Relaxed structures from a DFT study of interstitial H in amorphous In-Zn oxide (In:Zn = 1:2)

They can include metastable forms and reference structures, such as a clean host or a free molecule. Learned potentials proposed many of the starting structures, and made any amorphous part.

A periodic cell (HIn24O84Zn48, charge -1), relaxed in r2SCAN:
157
Lattice="12.6061 0 0 0 12.6061 0 0 0 12.6061" pbc="T T T"
O 4.829 4.562 0.047
Zn 4.935 8.231 0.195
O 12.588 8.402 0.209
Zn 4.217 12.512 0.287
Zn 1.243 11.834 0.448
Zn 11.772 6.682 0.531
O 10.27 10.242 0.532
O 9.552 4.973 0.557
In 8.128 9.906 0.601
O 12.532 4.936 0.87
In 11.858 1.48 1.007
Zn 8.092 3.759 0.961
O 4.225 1.791 1.112
O 6.08 9.505 1.119
Zn 2.495 2.694 1.209
In 8.643 6.729 1.461
Zn 8.742 0.605 1.585
O 1.236 1.219 1.68
O 1.872 7.155 1.737
O 7.543 2.148 1.861
O 7.174 5.334 1.891
O 0.783 10.687 1.905
O 4.794 7.143 2
Zn 0.732 8.751 2.026
In 5.068 5.02 2.06
Zn 1.416 5.308 2.123
Zn 11.346 10.918 2.065
O 7.877 11.482 2.079
O 4.116 11.891 2.15
O 10.656 0.135 2.179
O 10.689 2.735 2.178
O 10.659 6.742 2.246
Zn 5.903 11.183 2.27
O 2.934 4.202 2.414
In 11.031 4.671 2.505
O 8.204 8.435 2.68
Zn 2.518 11.087 2.85
Zn 4.382 1.152 2.928
Zn 3.184 7.535 3.111
In 6.176 8.317 3.084
Zn 1.281 1.035 3.634
Zn 11.037 8.04 3.58
O 10.632 9.958 3.613
Zn 8.598 10.273 3.561
Zn 10.67 1.45 3.68
O 5.294 3.798 3.712
O 0.188 4.916 3.674
O 3.092 9.408 3.693
In 6.952 2.395 3.843
O 0.427 8.273 3.962
O 6.14 10.264 3.985
O 3.015 1.78 4.234
O 5.663 0.802 4.331
O 8.963 1.519 4.548
O 2.788 6.186 4.546
O 1.442 11.769 4.451
O 12.346 1.657 4.642
In 3.292 3.949 4.609
Zn 0.806 6.499 4.721
O 10.33 4.34 4.883
O 5.392 7.76 4.983
Zn 4.479 9.643 5.136
In 1.452 9.731 5.142
Zn 6.19 11.729 5.286
In 12.356 3.691 5.448
O 10.648 7.654 5.428
O 8.768 10.623 5.493
O 7.289 3.307 5.691
Zn 9.162 12.582 5.691
Zn 9.726 5.98 5.77
In 10.642 9.82 5.797
In 3.673 0.732 5.937
Zn 9.257 3.052 5.859
Zn 0.106 12.522 5.899
O 1.752 3.618 6.116
O 4.326 11.388 6.101
In 3.849 6.834 6.256
O 4.366 4.639 6.419
O 0.159 5.834 6.437
O 7.929 6.471 6.406
O 2.871 8.812 6.393
In 6.422 5.033 6.487
Zn 6.748 8.053 6.573
O 12.569 10.261 6.558
O 10.885 12.443 6.587
O 7.369 12.573 6.574
O 1.771 0.493 6.899
O 6.301 9.818 6.995
Zn 11.576 7.148 7.288
O 4.793 1.685 7.44
In 6.944 1.802 7.363
Zn 7.872 10.856 7.433
O 11.918 2.775 7.452
O 5.58 6.822 7.599
Zn 1.205 2.182 7.736
O 9.048 2.42 7.698
O 10.216 5.743 7.771
O 10.523 8.896 7.75
In 1.47 5.058 7.868
Zn 4.733 10.444 7.883
Zn 10.598 1.194 7.975
O 2.819 6.607 8.139
O 6.523 3.82 8.247
Zn 2.159 8.549 8.217
H 9.701 8.688 8.271
Zn 8.586 6.509 8.438
In 4.419 3.576 8.475
Zn 11 4.141 8.545
Zn 2.221 12.161 8.542
O 0.311 7.945 8.659
In 12.143 9.928 8.725
O 2.373 3.438 8.805
O 8.339 8.297 9.146
O 3.933 9.041 9.132
O 1.501 10.46 9.203
O 4.09 11.759 9.213
In 4.616 7.107 9.421
O 1.402 1.032 9.52
O 7.126 1.303 9.535
O 0.002 4.879 9.485
Zn 8.707 10.194 9.537
Zn 5.21 0.622 9.742
In 7.921 3.373 9.704
O 10.753 0.57 9.839
O 4.575 5.122 10.014
Zn 0.07 6.772 10.132
O 9.922 3.722 10.179
O 7.967 5.661 10.18
O 4.463 2.325 10.334
O 10.784 10.032 10.3
Zn 2.553 2.2 10.454
Zn 12.546 0.831 10.606
In 3.148 10.342 10.632
Zn 7.661 7.652 10.803
Zn 7.57 0.175 11.125
Zn 10.158 2.066 11.077
Zn 9.671 5.409 11.24
Zn 6.176 5.293 11.31
O 1.669 6.101 11.294
O 11.081 6.756 11.258
O 5.796 7.306 11.262
O 8.208 10.932 11.293
In 0.355 4.291 11.512
Zn 3.277 4.942 11.477
In 10.319 11.693 11.538
O 7.204 3.519 11.72
O 5.766 0.359 11.822
O 11.98 2.467 11.75
Zn 10.803 8.741 11.854
O 2.71 11.932 11.894
O 2.175 3.341 11.972
O 3.272 8.847 12.053
O 9.177 0.827 12.207
In 5.476 2.478 12.211
O 12.196 12.411 12.235
Zn 1.836 7.666 12.424
O 8.714 8.012 12.388

A periodic cell (HIn24O84Zn48, charge -1), relaxed in HSE06:
157
Lattice="12.6061 0 0 0 12.6061 0 0 0 12.6061" pbc="T T T"
O 4.829 4.563 0.046
Zn 4.95 8.233 0.181
O 12.601 8.41 0.223
Zn 1.174 11.576 0.296
Zn 4.162 12.526 0.273
Zn 11.765 6.696 0.533
O 10.27 10.256 0.523
O 9.552 4.977 0.569
In 8.135 9.915 0.587
O 12.55 4.959 0.869
In 11.92 1.459 1.031
Zn 8.073 3.77 0.954
O 4.224 1.798 1.092
O 6.103 9.495 1.111
Zn 2.509 2.729 1.214
In 8.648 6.729 1.474
Zn 8.757 0.603 1.592
O 1.244 1.333 1.756
O 1.887 7.163 1.752
O 7.588 2.162 1.892
O 7.166 5.354 1.861
O 0.776 10.669 1.899
O 4.804 7.146 2.005
In 5.077 5.026 2.054
Zn 1.422 5.322 2.149
Zn 0.737 8.734 2.061
Zn 11.326 10.922 2.08
O 7.89 11.463 2.07
O 4.108 11.891 2.127
O 10.679 0.149 2.183
O 10.739 2.742 2.163
O 10.657 6.729 2.255
Zn 5.901 11.175 2.259
O 2.955 4.23 2.428
In 11.057 4.668 2.474
O 8.197 8.398 2.72
Zn 4.376 1.145 2.915
Zn 2.501 11.111 2.85
Zn 3.201 7.54 3.127
In 6.177 8.318 3.077
Zn 8.609 10.25 3.55
Zn 11.029 8.016 3.609
O 10.64 9.936 3.619
Zn 1.291 1.084 3.677
Zn 10.681 1.484 3.673
O 5.309 3.806 3.698
O 0.175 4.927 3.678
O 3.058 9.421 3.69
In 6.96 2.392 3.848
O 0.42 8.262 3.986
O 6.112 10.252 3.967
O 5.704 0.784 4.258
O 3.051 1.784 4.267
O 1.413 11.769 4.449
O 8.981 1.523 4.553
In 3.317 3.955 4.611
O 2.795 6.185 4.557
O 12.341 1.679 4.672
Zn 0.818 6.489 4.743
O 10.337 4.333 4.917
O 5.373 7.753 4.961
Zn 4.465 9.648 5.116
In 1.434 9.738 5.14
Zn 6.178 11.734 5.264
In 12.352 3.705 5.457
O 10.628 7.653 5.453
O 8.778 10.633 5.472
O 7.28 3.296 5.696
Zn 9.166 12.584 5.697
Zn 9.721 5.969 5.795
In 10.62 9.803 5.809
Zn 9.25 3.038 5.866
Zn 0.093 12.535 5.897
In 3.662 0.735 5.963
O 1.751 3.642 6.094
O 4.313 11.405 6.079
In 3.853 6.835 6.25
O 4.383 4.64 6.411
O 7.916 6.453 6.417
O 2.853 8.806 6.373
In 6.428 5.018 6.495
O 0.156 5.833 6.456
Zn 6.728 8.047 6.544
O 7.356 12.592 6.545
O 12.547 10.238 6.553
O 10.886 12.459 6.604
O 1.77 0.494 6.909
O 6.287 9.821 6.944
Zn 11.566 7.147 7.304
O 4.803 1.7 7.421
In 6.95 1.797 7.37
Zn 7.852 10.878 7.424
O 11.921 2.794 7.463
O 5.572 6.818 7.585
Zn 1.195 2.184 7.73
O 9.035 2.422 7.713
O 10.214 5.745 7.794
O 10.518 8.9 7.767
In 1.469 5.055 7.862
Zn 4.736 10.443 7.855
Zn 10.585 1.196 7.994
O 2.821 6.593 8.119
Zn 2.154 8.53 8.196
O 6.525 3.819 8.252
H 9.706 8.693 8.298
In 4.427 3.576 8.461
Zn 8.582 6.515 8.451
Zn 11.005 4.147 8.57
Zn 2.206 12.165 8.565
O 0.31 7.936 8.671
In 12.147 9.911 8.72
O 2.387 3.441 8.767
O 3.939 9.019 9.099
O 8.371 8.292 9.175
O 1.5 10.447 9.195
O 4.092 11.747 9.196
In 4.626 7.099 9.401
O 1.395 1.042 9.531
O 7.118 1.308 9.535
O 0.022 4.866 9.508
Zn 8.687 10.222 9.519
Zn 5.205 0.615 9.745
In 7.918 3.365 9.706
O 10.749 0.59 9.863
O 4.567 5.124 9.998
Zn 0.074 6.76 10.146
O 9.906 3.714 10.195
O 7.961 5.649 10.194
O 4.455 2.327 10.311
O 10.835 10.06 10.313
Zn 2.546 2.237 10.426
Zn 12.536 0.856 10.615
In 3.174 10.305 10.586
Zn 7.671 7.649 10.817
Zn 7.555 0.175 11.136
Zn 10.167 2.075 11.12
O 5.793 7.307 11.233
Zn 6.171 5.291 11.299
Zn 9.666 5.408 11.252
O 1.666 6.107 11.31
O 11.077 6.767 11.269
O 8.212 10.935 11.303
In 0.364 4.292 11.532
Zn 3.279 4.955 11.47
In 10.309 11.704 11.529
O 7.185 3.498 11.712
O 5.734 0.364 11.807
O 11.991 2.472 11.784
Zn 10.826 8.764 11.848
O 2.699 11.844 11.874
O 2.181 3.354 11.96
O 3.287 8.829 12.017
O 9.165 0.818 12.209
In 5.45 2.481 12.182
O 12.196 12.406 12.233
Zn 1.847 7.667 12.443
O 8.702 8.012 12.419
